Relaxed structures: C2/m MgMoO4(110) on P63mc BeO(10-10)

1 cell of MgMoO4(110) on 4 of BeO(10-10), with [001] along [2-42-3]; the film is strained by +1.1% and −1.5% in the plane and +0.6% along its normal. The learned potential PET-MAD placed the film on the substrate, for up to three pairs of terminations. DFT then relaxed up to 6 Å on each side of the interface, with the rest of the substrate held and the rest of the film rigid, and the same atoms of each slab alone.

The interface (56 Be, 12 Mg, 12 Mo and 104 O atoms), relaxed in r2SCAN+rVV10:
184
Lattice="5.3774 4.3662 0 -5.3774 4.3662 0 0 0 48" pbc="T T F"
O -2.69 2.743 6.659
O -0.001 2.743 6.659
O 2.688 2.743 6.659
O -0.001 7.109 6.659
Be -2.69 4.226 6.882
Be -0.002 4.226 6.882
Be 2.687 4.226 6.882
Be -0.002 8.592 6.882
Be -1.345 2.197 7.293
Be 1.344 2.197 7.293
Be -1.345 6.563 7.293
Be 1.344 6.563 7.293
O -4.035 4.905 7.359
O -1.346 4.905 7.359
O 1.342 4.905 7.359
O 4.031 4.905 7.359
O -1.345 2.722 8.952
O 1.343 2.722 8.952
Be -4.033 4.351 8.983
Be -1.344 4.351 8.983
Be 1.344 4.351 8.983
Be 4.033 4.351 8.983
O -1.345 7.088 8.952
O 1.343 7.088 8.952
O 0 0.537 9.71
Be -2.689 2.193 9.704
Be 0 2.193 9.704
Be 2.688 2.193 9.704
O -2.689 4.903 9.71
O 0 4.903 9.71
O 2.689 4.903 9.71
Be 0 6.559 9.704
Be 0 0 11.265
O -2.689 2.716 11.265
O 0 2.716 11.265
O 2.689 2.716 11.265
Be -2.689 4.366 11.265
Be 0 4.366 11.265
Be 2.689 4.366 11.265
O 0 7.082 11.265
Be -1.344 2.183 12.041
Be 1.344 2.183 12.041
O -4.033 4.899 12.041
O -1.344 4.899 12.041
O 1.344 4.899 12.041
O 4.033 4.899 12.041
Be -1.344 6.549 12.041
Be 1.344 6.549 12.041
O -1.344 2.716 13.593
O 1.344 2.716 13.593
Be -4.033 4.366 13.593
Be -1.344 4.366 13.593
Be 1.344 4.366 13.593
Be 4.033 4.366 13.593
O -1.344 7.082 13.593
O 1.344 7.082 13.593
O 0 0.533 14.369
Be -2.689 2.183 14.369
Be 0 2.183 14.369
Be 2.689 2.183 14.369
O -2.689 4.899 14.369
O 0 4.899 14.369
O 2.689 4.899 14.369
Be 0 6.549 14.369
Be 0 0 15.922
O -2.689 2.716 15.922
O 0 2.716 15.922
O 2.689 2.716 15.922
Be -2.689 4.366 15.922
Be 0 4.366 15.922
Be 2.689 4.366 15.922
O 0 7.082 15.922
Be -1.344 2.183 16.698
Be 1.344 2.183 16.698
O -4.033 4.899 16.698
O -1.344 4.899 16.698
O 1.344 4.899 16.698
O 4.033 4.899 16.698
Be -1.344 6.549 16.698
Be 1.344 6.549 16.698
Be 1.359 4.368 18.25
O -1.349 2.716 18.255
O 1.351 2.716 18.253
Be -4.02 4.368 18.252
Be -1.359 4.367 18.251
Be 4.02 4.368 18.252
O -1.351 7.082 18.253
O 1.351 7.083 18.252
O -0.001 0.54 18.987
Be 0.002 2.182 19.002
O 0.002 4.906 18.982
Be -2.691 6.537 19.038
Be 0.002 6.55 18.998
Be 2.689 6.54 19.04
O -2.69 4.893 19.053
O 2.69 4.893 19.053
Be -0.003 0.018 20.512
Be 0.003 4.382 20.5
O -2.687 2.7 20.622
O 0.006 2.724 20.565
O 2.687 2.699 20.618
O 0.002 7.091 20.557
Be -2.69 4.364 20.686
Be 2.69 4.359 20.683
Be -1.317 2.123 21.299
Be 1.322 2.132 21.308
O -4.099 4.909 21.349
O -1.28 4.9 21.336
O 1.292 4.901 21.349
Be -1.32 6.491 21.284
Be 1.321 6.497 21.301
O 4.085 4.895 21.36
O -1.225 2.625 22.919
O -1.246 7 22.913
O 1.238 6.999 22.933
O 1.269 2.687 22.98
Mg 0.036 4.33 22.977
Mg -0.009 8.657 23.026
O -2.752 4.81 23.731
Mo -2.673 2.267 23.928
Mo -2.656 6.508 23.91
O 2.666 4.918 24.12
O 0.003 4.744 24.998
O 5.118 4.407 25.154
O -2.565 3.023 25.475
O 2.898 2.445 25.614
Mo 0.293 4.813 26.742
Mo 5.02 4.621 26.905
O 1.155 6.264 27.199
O -1.139 1.759 27.271
O 1.195 3.466 27.341
Mg -2.653 3.195 27.387
O -4.02 4.821 27.379
Mg -2.72 6.42 27.518
O -1.278 4.837 27.692
O 4.13 3.401 27.928
O -2.782 3.312 29.366
O -2.757 6.246 29.601
Mg -1.309 4.627 29.837
O 0.151 0.291 30.036
O 0.046 3.129 30.032
Mg 3.923 3.464 30.011
O -0.062 6.21 29.953
O 2.51 4.963 30.103
Mo 1.674 6.475 30.339
Mo 1.011 1.754 30.485
O -1.412 4.404 31.842
O 3.6 3.47 32.026
O 1.7 6.973 32.009
O 1.337 1.677 32.192
Mo -1.089 4.323 33.549
Mo 3.626 3.97 33.696
O 2.784 5.478 33.931
O -0.125 2.947 34.001
O -0.227 5.783 34.002
Mg 1.375 6.981 34.024
O -0.016 8.602 34.082
Mg 1.232 1.452 34.197
O -2.698 4.2 34.434
O 2.709 2.764 34.67
O 1.174 7.042 36.108
O 1.2 1.243 36.343
Mg -2.73 3.99 36.579
O -1.366 2.525 36.662
O 4.053 4.08 36.698
O -1.488 5.61 36.677
Mg 2.495 2.836 36.777
O 1.044 4.288 36.798
Mo 0.253 5.817 37.045
Mo -0.442 1.147 37.159
O -2.687 3.799 38.617
O 0.306 6.308 38.712
O 2.261 2.954 38.813
O -0.207 1.078 38.878
Mo -2.508 3.709 40.353
Mo 2.189 3.36 40.516
Mg -0.047 6.375 40.666
Mg -0.214 0.824 40.844
O 1.339 4.869 40.792
O -1.632 2.282 40.864
O -1.601 5.128 40.87
O -4.195 3.628 41.031
O 3.924 3.556 41.065
O 1.258 2.113 41.334

The strained slab of C2/m MgMoO4(110) alone (12 Mg, 12 Mo and 48 O atoms), relaxed in r2SCAN+rVV10:
72
Lattice="5.3774 4.3662 0 -5.3774 4.3662 0 0 0 32" pbc="T T F"
O -1.34 3.957 6.672
O 1.373 6.88 6.938
O -1.262 6.807 6.961
O 1.562 3.793 7.125
O -3.856 5.311 7.128
O -1.429 1.204 7.221
Mg 0.138 5.24 7.166
Mg -0.037 8.436 7.345
Mo -2.274 2.715 7.494
Mo 2.431 2.365 7.64
O 0.116 4.979 9.135
O -2.349 3.12 9.196
O 4.995 4.118 9.3
O 2.615 2.28 9.375
Mo 0.371 4.91 10.853
Mo 5.057 4.618 10.965
O -1.105 1.785 11.208
Mg -2.565 3.227 11.241
O 1.282 3.522 11.347
O -3.954 4.818 11.324
O 1.257 6.343 11.317
Mg -2.71 6.429 11.404
O -1.274 4.838 11.672
O 4.133 3.403 11.908
O -2.779 3.314 13.346
O -2.753 6.248 13.581
Mg -1.306 4.629 13.817
O -0.058 6.212 13.933
O 0.155 0.293 14.016
O 0.049 3.131 14.011
Mg 3.926 3.466 13.991
O 2.514 4.965 14.083
Mo 1.677 6.477 14.319
Mo 1.014 1.755 14.465
O -1.409 4.406 15.822
O 3.604 3.472 16.006
O 1.704 6.975 15.989
O 1.341 1.679 16.172
Mo -1.085 4.325 17.529
Mo 3.629 3.971 17.675
O 2.787 5.48 17.911
O -0.121 2.949 17.981
O -0.223 5.785 17.981
Mg 1.379 6.983 18.004
O -0.012 8.604 18.062
Mg 1.235 1.454 18.177
O -2.695 4.202 18.414
O 2.713 2.766 18.65
O 1.178 7.043 20.088
O 1.203 1.245 20.323
O -1.363 2.527 20.642
Mg -2.726 3.992 20.559
O 4.057 4.082 20.678
O -1.485 5.612 20.657
Mg 2.498 2.838 20.757
O 1.047 4.29 20.778
Mo 0.256 5.819 21.025
Mo -0.438 1.149 21.139
O -2.683 3.801 22.597
O 0.309 6.31 22.692
O 2.265 2.956 22.793
O -0.203 1.08 22.858
Mo -2.504 3.711 24.333
Mo 2.193 3.362 24.496
Mg -0.043 6.377 24.646
Mg -0.211 0.826 24.824
O -1.629 2.284 24.844
O 1.343 4.87 24.772
O -1.598 5.13 24.849
O -4.191 3.629 25.011
O 3.928 3.558 25.045
O 1.261 2.115 25.314
